Relaxed structures from a DFT study of Bi on Sb's site at the intrinsic stacking fault on (111) in InSb (F-43m)

They can include metastable forms, forms that only their symmetry keeps from distorting, and reference structures, such as a clean host or a free molecule. Many lattices were held, and may come from another functional. Learned potentials proposed many of the starting structures, and made any amorphous part.

A periodic cell with the fault and a point defect at one site (1 Bi, 60 In and 59 Sb atoms), relaxed in r2SCAN:
120
Lattice="13.928 -8.0413 0 0 16.0826 0 0 0 18.9736" pbc="T T T"
Sb 6.962 -4.02 2.836
Sb 11.6 -4.017 2.826
Sb 0 0.001 2.83
Sb 4.641 0.001 2.83
Sb 9.284 0.001 2.835
Sb 2.32 4.02 2.83
Sb 6.969 4.024 2.826
Sb 11.607 4.021 2.835
Sb -0.001 8.041 2.836
Sb 4.642 8.041 2.835
Sb 9.285 8.042 2.835
Sb 2.321 12.056 2.826
In 9.284 -5.36 3.778
In 13.921 -5.356 3.765
In 6.962 -1.339 3.777
In 11.605 -1.34 3.778
In 4.649 2.685 3.765
In 9.286 2.682 3.778
In 2.321 6.7 3.777
In 6.964 6.702 3.778
In 11.607 6.702 3.777
In 0 10.722 3.778
In 4.641 10.721 3.778
In 2.321 14.735 3.765
Sb 9.284 -5.359 6.621
Sb 13.917 -5.355 6.605
Sb 6.962 -1.34 6.621
Sb 11.605 -1.341 6.621
Sb 4.652 2.686 6.606
Sb 9.285 2.682 6.62
Sb 2.32 6.701 6.621
Sb 6.965 6.7 6.621
Sb 11.607 6.702 6.621
Sb 0 10.72 6.621
Sb 4.641 10.721 6.621
Sb 2.32 14.731 6.606
In 2.321 1.34 7.508
In 11.605 -6.7 7.57
In 4.642 -2.681 7.57
In 9.284 -2.679 7.573
In 13.926 -2.68 7.57
In 6.965 1.341 7.57
In 11.605 1.341 7.568
In 4.642 5.362 7.57
In 9.287 5.362 7.573
In 2.321 9.381 7.573
In 6.963 9.381 7.568
In -0.001 13.4 7.57
Sb 9.282 -2.679 10.427
Sb 13.919 -2.668 10.425
Bi 2.322 1.341 10.416
Sb 6.979 1.34 10.424
Sb 11.606 1.34 10.422
Sb 13.919 5.348 10.425
Sb 4.65 5.375 10.424
Sb 9.286 5.362 10.427
Sb 2.32 9.378 10.427
Sb 6.963 9.383 10.422
Sb 11.591 9.381 10.425
Sb 4.649 13.389 10.425
In 13.885 -5.338 11.393
In 6.961 -1.339 11.379
In 11.598 -1.334 11.378
In 4.684 2.705 11.393
In 9.294 2.682 11.378
In 13.924 2.672 11.378
In 2.32 6.698 11.379
In 6.969 6.709 11.378
In 11.606 6.701 11.379
In 4.642 10.712 11.378
In 9.275 10.724 11.378
In 2.32 14.695 11.393
Sb 9.283 -5.359 14.233
Sb 13.921 -5.357 14.244
Sb 6.961 -1.339 14.233
Sb 11.605 -1.338 14.233
Sb 4.651 2.686 14.244
Sb 9.287 2.682 14.233
Sb 2.321 6.699 14.233
Sb 6.966 6.702 14.233
Sb 11.609 6.704 14.233
Sb 0 10.719 14.233
Sb 4.643 10.72 14.233
Sb 2.321 14.735 14.244
In 4.645 -2.683 15.184
In 9.284 -2.678 15.177
In 13.926 -2.676 15.184
In 2.323 1.341 15.17
In 6.969 1.34 15.184
In 11.606 1.341 15.181
In 4.644 5.367 15.184
In 9.289 5.364 15.177
In 13.925 5.357 15.184
In 2.322 9.38 15.177
In 6.964 9.382 15.181
In 11.601 9.383 15.184
Sb 4.644 -2.682 18.025
Sb 9.282 -2.679 18.02
Sb 2.321 1.341 18.015
Sb 6.966 1.34 18.025
Sb 11.606 1.34 18.024
Sb -0.001 5.364 18.025
Sb 4.643 5.363 18.025
Sb 9.288 5.363 18.02
Sb 13.926 5.36 18.025
Sb 2.32 9.378 18.02
Sb 6.963 9.382 18.024
Sb 11.604 9.381 18.025
In 6.965 -4.021 18.97
In 11.603 -4.018 18.961
In 0 0.001 18.964
In 4.642 0.001 18.964
In 9.286 0 18.969
In 2.321 4.02 18.964
In 6.967 4.023 18.961
In 11.605 4.02 18.969
In -0.001 8.043 18.97
In 4.642 8.043 18.969
In 9.284 8.041 18.969
In 2.321 12.059 18.961

A periodic cell with the fault and a point defect at one site (1 Bi, 60 In and 59 Sb atoms), relaxed in r2SCAN:
120
Lattice="13.928 -8.0413 0 0 16.0826 0 0 0 18.9736" pbc="T T T"
In 9.29 -0.003 0.004
In 4.642 8.048 0.004
In 13.921 8.038 0.003
Sb 6.963 -4.021 2.832
Sb 11.605 -4.02 2.831
Sb 4.641 0 2.834
Sb 9.287 -0.002 2.842
Sb 13.926 0 2.831
Sb 2.32 4.021 2.834
Sb 6.963 4.021 2.834
Sb 11.606 4.021 2.831
Sb 4.642 8.045 2.841
Sb 9.285 8.042 2.831
Sb 13.924 8.04 2.841
Sb 2.32 12.061 2.831
In 9.285 -5.361 3.776
In 13.926 -5.359 3.775
In 6.963 -1.342 3.776
In 11.609 -1.342 3.781
In 4.642 2.681 3.779
In 9.286 2.682 3.775
In 2.319 6.702 3.775
In 6.965 6.702 3.775
In 11.602 6.699 3.781
In -0.001 10.722 3.776
In 4.642 10.726 3.781
In 2.321 14.74 3.775
Sb 9.284 -5.361 6.619
Sb 13.924 -5.36 6.617
Sb 6.963 -1.344 6.618
Sb 11.608 -1.341 6.623
Sb 4.642 2.681 6.622
Sb 9.287 2.682 6.617
Sb 2.317 6.703 6.617
Sb 6.966 6.703 6.617
Sb 11.604 6.7 6.623
Sb -0.001 10.721 6.619
Sb 4.642 10.724 6.623
Sb 2.319 14.739 6.617
In 11.604 -6.701 7.57
In 4.641 -2.679 7.573
In 9.286 -2.68 7.569
In 2.316 1.338 7.559
In 6.968 1.337 7.56
In 11.606 1.34 7.569
In 0 5.36 7.573
In 4.642 5.367 7.56
In 9.284 5.361 7.572
In 13.926 5.36 7.569
In 2.321 9.383 7.569
In 6.963 9.382 7.569
Sb 11.605 -6.702 10.424
Sb 4.642 -2.68 10.427
Sb 9.285 -2.681 10.424
Sb 2.311 1.335 10.412
Sb 6.971 1.336 10.413
Sb 11.607 1.339 10.424
Sb 0 5.361 10.427
Sb 4.642 5.37 10.412
Sb 9.283 5.36 10.427
Sb 13.926 5.361 10.423
Sb 2.32 9.382 10.424
Sb 6.962 9.383 10.423
In 4.64 2.679 11.326
In 13.926 -5.362 11.376
In 6.964 -1.34 11.376
In 11.604 -1.341 11.377
In 9.286 2.679 11.376
In 13.926 2.681 11.375
In 2.321 6.702 11.376
In 6.962 6.703 11.376
In 11.604 6.7 11.377
In 4.64 10.721 11.377
In 9.284 10.721 11.375
In 2.319 14.741 11.376
Sb 9.284 -5.36 14.229
Sb 13.912 -5.361 14.231
Sb 6.971 -1.353 14.231
Sb 11.608 -1.34 14.231
Bi 4.641 2.681 14.233
Sb 9.3 2.681 14.231
Sb 2.313 6.715 14.231
Sb 6.971 6.714 14.23
Sb 11.605 6.701 14.231
Sb 0 10.722 14.229
Sb 4.643 10.725 14.231
Sb 2.313 14.731 14.231
In 4.642 -2.678 15.179
In 9.293 -2.685 15.179
In 2.278 1.317 15.198
In 7.007 1.316 15.196
In 11.615 1.339 15.179
In 0.001 5.36 15.179
In 4.642 5.412 15.197
In 9.285 5.362 15.179
In 13.921 5.355 15.178
In 2.32 9.391 15.179
In 6.966 9.391 15.179
In 11.597 9.38 15.178
Sb 11.605 -6.702 18.022
Sb 4.642 -2.682 18.021
Sb 9.285 -2.68 18.022
Sb 13.926 -2.679 18.021
Sb 2.314 1.336 18.037
Sb 6.97 1.337 18.036
Sb 11.605 1.339 18.022
Sb 4.642 5.369 18.036
Sb 9.285 5.362 18.021
Sb 13.926 5.362 18.021
Sb 2.321 9.383 18.022
Sb 6.962 9.382 18.022
In 6.965 -4.021 18.965
In 11.605 -4.021 18.965
In 4.642 -0.002 18.967
In 2.319 4.022 18.967
In 6.966 4.022 18.967
In 11.607 4.02 18.965
In 0 8.043 18.965
In 9.284 8.043 18.965
In 2.319 12.062 18.965

A periodic cell with the fault and a point defect at one site (1 Bi, 60 In and 59 Sb atoms), relaxed in r2SCAN:
120
Lattice="13.928 -8.0413 0 0 16.0826 0 0 0 18.9736" pbc="T T T"
Sb 13.927 -8.042 2.832
Sb 6.963 -4.021 2.832
Sb 11.606 -4.02 2.831
Sb 4.643 -0.011 2.821
Sb 9.286 -0.001 2.832
Sb 2.311 4.026 2.819
Sb 6.974 4.026 2.821
Sb 11.606 4.021 2.832
Sb -0.001 8.041 2.832
Sb 4.642 8.042 2.831
Sb 9.285 8.041 2.832
Sb 2.321 12.062 2.832
In 4.642 2.681 3.72
In 9.285 -5.361 3.774
In 2.319 -1.34 3.776
In 6.966 -1.34 3.777
In 11.607 -1.341 3.778
In -0.001 2.679 3.776
In 9.287 2.679 3.776
In 2.322 6.703 3.776
In 6.963 6.704 3.776
In 11.606 6.701 3.778
In 0 10.722 3.774
In 4.642 10.723 3.778
Sb 9.283 -5.361 6.616
Sb 13.913 -5.36 6.62
Sb 6.969 -1.353 6.62
Sb 11.607 -1.341 6.621
Bi 4.641 2.682 6.617
Sb 9.3 2.683 6.62
Sb 2.312 6.713 6.62
Sb 6.973 6.712 6.619
Sb 11.606 6.701 6.621
Sb -0.001 10.722 6.616
Sb 4.642 10.723 6.621
Sb 2.316 14.73 6.62
In 4.643 -2.68 7.575
In 9.291 -2.687 7.57
In 2.279 1.316 7.589
In 7.005 1.318 7.587
In 11.614 1.339 7.57
In 0 5.361 7.574
In 4.643 5.41 7.587
In 9.287 5.362 7.574
In 13.923 5.354 7.57
In 2.319 9.39 7.57
In 6.966 9.389 7.57
In 11.597 9.381 7.57
Sb 11.604 -6.701 10.425
Sb 4.642 -2.679 10.429
Sb 9.284 -2.682 10.424
Sb 2.313 1.336 10.44
Sb 6.971 1.337 10.439
Sb 11.608 1.34 10.425
Sb 0 5.361 10.428
Sb 4.642 5.369 10.439
Sb 9.283 5.36 10.428
Sb 2.319 9.383 10.424
Sb 6.963 9.383 10.425
Sb -0.001 13.402 10.425
In 9.284 -5.362 11.378
In 13.921 -5.36 11.383
In 6.965 -1.344 11.384
In 11.604 -1.341 11.375
In 4.642 2.68 11.37
In 9.29 2.68 11.384
In 2.317 6.705 11.383
In 6.966 6.706 11.384
In 11.605 6.701 11.376
In -0.001 10.723 11.379
In 4.64 10.721 11.375
In 2.319 14.737 11.384
Sb 9.285 -5.36 14.232
Sb 13.926 -5.36 14.236
Sb 6.964 -1.342 14.237
Sb 11.604 -1.338 14.229
Sb 4.643 2.681 14.227
Sb 9.287 2.682 14.237
Sb 2.319 6.703 14.236
Sb 6.966 6.702 14.236
Sb 11.61 6.704 14.23
Sb 0 10.722 14.233
Sb 4.643 10.719 14.23
Sb 2.321 14.741 14.237
In 11.605 -6.7 15.18
In 9.287 -2.68 15.18
In 13.924 -2.678 15.175
In 2.323 1.342 15.176
In 6.964 1.34 15.177
In 11.607 1.341 15.18
In 4.642 5.362 15.176
In 9.291 5.365 15.176
In 2.322 9.384 15.18
In 6.965 9.382 15.179
In 0 13.401 15.18
In 4.642 13.398 15.176
Sb 11.606 -6.701 18.022
Sb 9.285 -2.68 18.022
Sb 13.922 -2.677 18.016
Sb 2.321 1.341 18.019
Sb 6.963 1.341 18.02
Sb 11.606 1.341 18.022
Sb 4.642 5.36 18.019
Sb 9.29 5.364 18.017
Sb 2.321 9.382 18.022
Sb 6.964 9.382 18.022
Sb 0 13.402 18.023
Sb 4.642 13.397 18.017
In 6.964 -4.021 18.966
In 11.606 -4.02 18.966
In 0.001 0.001 18.965
In 4.642 -0.006 18.956
In 9.284 0.001 18.964
In 2.315 4.025 18.955
In 6.97 4.025 18.956
In 11.607 4.021 18.966
In -0.001 8.042 18.966
In 4.642 8.041 18.964
In 9.285 8.042 18.966
In 2.321 12.061 18.966

A periodic cell with the fault and a point defect at one site (1 Bi, 60 In and 59 Sb atoms), relaxed in r2SCAN:
120
Lattice="13.928 -8.0413 0 0 16.0826 0 0 0 18.9736" pbc="T T T"
In 4.684 -0.025 0.011
In 2.321 4.07 0.011
In 13.886 8.018 0.011
Sb 6.964 -4.021 2.833
Sb 11.605 -4.02 2.834
Sb 4.648 -0.004 2.848
Sb 9.285 -0.001 2.833
Sb 2.32 4.028 2.848
Sb 6.964 4.021 2.834
Sb 11.605 4.021 2.832
Sb 0 8.042 2.833
Sb 4.641 8.042 2.833
Sb 9.284 8.041 2.832
Sb 13.92 8.037 2.848
Sb 2.321 12.061 2.834
In 13.925 -5.36 3.779
In 6.969 -1.344 3.787
In 11.606 -1.339 3.777
In 4.644 2.681 3.779
In 9.286 2.679 3.777
In 13.926 2.681 3.777
In 2.32 6.708 3.787
In 6.963 6.703 3.777
In 11.599 6.698 3.786
In 4.643 10.721 3.777
In 9.284 10.721 3.777
In 2.321 14.74 3.779
Sb 9.283 -5.36 6.62
Sb 13.926 -5.361 6.622
Sb 2.32 -1.34 6.623
Sb 6.966 -1.343 6.627
Sb 11.605 -1.339 6.62
Sb 4.642 2.68 6.622
Sb 9.284 2.681 6.62
Sb 2.319 6.705 6.627
Sb 6.963 6.701 6.62
Sb 11.602 6.699 6.627
Sb -0.001 10.72 6.62
Sb 4.642 10.721 6.62
In 11.603 -6.701 7.568
In 4.642 -2.682 7.569
In 9.288 -2.682 7.574
In 13.926 -2.68 7.568
In 2.321 1.341 7.573
In 6.965 1.34 7.568
In 11.605 1.341 7.57
In 4.642 5.362 7.568
In 9.282 5.36 7.574
In 13.926 5.359 7.568
In 2.321 9.386 7.574
In 6.963 9.381 7.57
Sb 9.285 -2.681 10.428
Sb 13.926 -2.677 10.421
Sb 2.319 1.34 10.427
Sb 6.965 1.339 10.422
Sb 11.606 1.34 10.425
Sb 4.642 5.363 10.421
Sb 9.282 5.359 10.427
Sb 13.923 5.359 10.422
Sb 2.32 9.382 10.428
Sb 6.963 9.382 10.425
Sb 11.602 9.38 10.421
Sb 4.644 13.4 10.422
In 13.92 -5.358 11.367
In 6.962 -1.34 11.376
In 11.605 -1.34 11.378
In 4.645 2.682 11.368
In 9.284 2.679 11.377
In 13.926 2.681 11.378
In 2.32 6.7 11.375
In 6.961 6.702 11.377
In 11.603 6.7 11.376
In 4.641 10.72 11.378
In 9.283 10.72 11.378
In 2.32 14.736 11.367
Sb 9.283 -5.361 14.231
Sb 13.918 -5.356 14.219
Sb 6.965 -1.341 14.231
Sb 11.607 -1.34 14.232
Sb 4.65 2.684 14.221
Sb 9.284 2.681 14.231
Sb 2.321 6.703 14.23
Sb 6.963 6.701 14.231
Sb 11.605 6.701 14.23
Sb -0.001 10.721 14.232
Sb 4.643 10.723 14.232
Sb 2.32 14.731 14.22
In 2.319 1.339 15.126
In 4.645 -2.679 15.178
In 9.287 -2.681 15.178
In 6.965 1.339 15.177
In 11.605 1.34 15.176
In 0.002 5.361 15.177
In 4.64 5.362 15.176
In 9.285 5.361 15.178
In 13.925 5.36 15.177
In 2.322 9.384 15.178
In 6.963 9.38 15.176
In 11.604 9.381 15.177
Sb 9.286 -2.68 18.021
Sb 13.92 -2.668 18.021
Bi 2.321 1.341 18.022
Sb 6.978 1.341 18.02
Sb 11.606 1.341 18.019
Sb 13.922 5.348 18.021
Sb 4.65 5.372 18.02
Sb 9.283 5.36 18.02
Sb 2.321 9.383 18.021
Sb 6.963 9.382 18.019
Sb 11.591 9.382 18.02
Sb 4.649 13.389 18.021
In 11.606 -4.021 18.967
In 9.294 -0.001 18.966
In 13.925 0.008 18.966
In 6.964 4.02 18.969
In 11.6 4.016 18.965
In 4.645 8.049 18.966
In 9.277 8.039 18.965
In 2.321 12.062 18.968
In 6.97 12.056 18.966

A periodic cell with the fault and a point defect at one site (1 Bi, 60 In and 59 Sb atoms), relaxed in r2SCAN:
120
Lattice="13.928 -8.0413 0 0 16.0826 0 0 0 18.9736" pbc="T T T"
Sb 6.964 -4.021 2.833
Sb 11.598 -4.008 2.831
Bi -0.001 0.001 2.828
Sb 4.656 0.002 2.832
Sb 9.284 0.001 2.829
Sb 2.329 4.032 2.832
Sb 6.962 4.02 2.832
Sb 11.601 4.008 2.831
Sb -0.001 8.043 2.832
Sb 4.642 8.041 2.829
Sb 9.27 8.043 2.831
Sb 2.327 12.049 2.832
In 9.285 -5.361 3.78
In 2.362 -1.364 3.796
In 6.972 -1.342 3.777
In 11.604 -1.332 3.777
In -0.001 2.729 3.795
In 4.643 2.681 3.78
In 9.279 2.675 3.777
In 2.323 6.71 3.777
In 6.955 6.699 3.777
In 11.564 6.678 3.793
In 0 10.722 3.78
In 4.648 10.716 3.777
Sb 9.282 -5.359 6.622
Sb 2.326 -1.343 6.635
Sb 6.963 -1.341 6.62
Sb 11.607 -1.339 6.62
Sb -0.001 2.687 6.634
Sb 4.643 2.681 6.623
Sb 9.283 2.682 6.62
Sb 2.319 6.702 6.62
Sb 6.963 6.699 6.62
Sb 11.6 6.698 6.633
Sb -0.001 10.72 6.623
Sb 4.643 10.723 6.62
In 11.603 -6.699 7.571
In 4.647 -2.683 7.581
In 9.286 -2.677 7.57
In 2.323 1.342 7.572
In 6.965 1.338 7.57
In 11.603 1.341 7.57
In -0.001 5.367 7.581
In 4.641 5.364 7.57
In 9.28 5.359 7.58
In 2.324 9.381 7.57
In 6.962 9.379 7.569
In -0.001 13.399 7.571
Sb 11.605 -6.701 10.425
Sb 4.645 -2.682 10.433
Sb 9.284 -2.679 10.424
Sb 13.926 -2.676 10.432
Sb 2.32 1.34 10.427
Sb 6.964 1.34 10.424
Sb 11.605 1.34 10.424
Sb 4.641 5.362 10.424
Sb 9.281 5.359 10.432
Sb 2.322 9.381 10.424
Sb 6.962 9.381 10.424
Sb -0.001 13.402 10.426
In 9.282 -5.36 11.371
In 13.926 -5.359 11.376
In 2.321 -1.341 11.377
In 6.964 -1.339 11.38
In 11.602 -1.339 11.38
In 4.642 2.681 11.373
In 9.284 2.678 11.379
In 2.322 6.702 11.38
In 6.96 6.702 11.379
In 11.604 6.7 11.376
In -0.001 10.72 11.372
In 4.641 10.719 11.38
Sb 9.279 -5.357 14.224
Sb 2.32 -1.339 14.232
Sb 6.964 -1.339 14.234
Sb 11.606 -1.34 14.233
Sb 0 2.68 14.23
Sb 4.648 2.684 14.226
Sb 9.286 2.681 14.233
Sb 2.322 6.702 14.233
Sb 6.964 6.702 14.233
Sb 11.608 6.702 14.23
Sb 0 10.716 14.225
Sb 4.642 10.722 14.234
In 11.599 -6.696 15.167
In 4.641 -2.679 15.177
In 9.285 -2.679 15.178
In 2.328 1.345 15.168
In 6.965 1.341 15.179
In 11.606 1.341 15.178
In 0 5.36 15.176
In 4.643 5.363 15.178
In 9.287 5.363 15.176
In 2.322 9.382 15.179
In 6.964 9.382 15.178
In 0 13.395 15.168
Sb 11.597 -6.695 18.007
Sb 4.643 -2.681 18.02
Sb 9.284 -2.68 18.021
Sb 2.331 1.346 18.009
Sb 6.963 1.341 18.021
Sb 11.606 1.341 18.02
Sb -0.001 5.363 18.019
Sb 4.642 5.36 18.021
Sb 9.284 5.361 18.019
Sb 2.32 9.381 18.021
Sb 6.964 9.382 18.02
Sb 0 13.392 18.009
In 0 0.001 18.909
In 6.965 -4.021 18.967
In 11.607 -4.019 18.964
In 4.643 -0.002 18.965
In 9.285 0.001 18.963
In 2.319 4.023 18.965
In 6.963 4.021 18.966
In 11.604 4.022 18.964
In -0.001 8.043 18.966
In 4.643 8.042 18.962
In 9.285 8.04 18.964
In 2.323 12.062 18.965
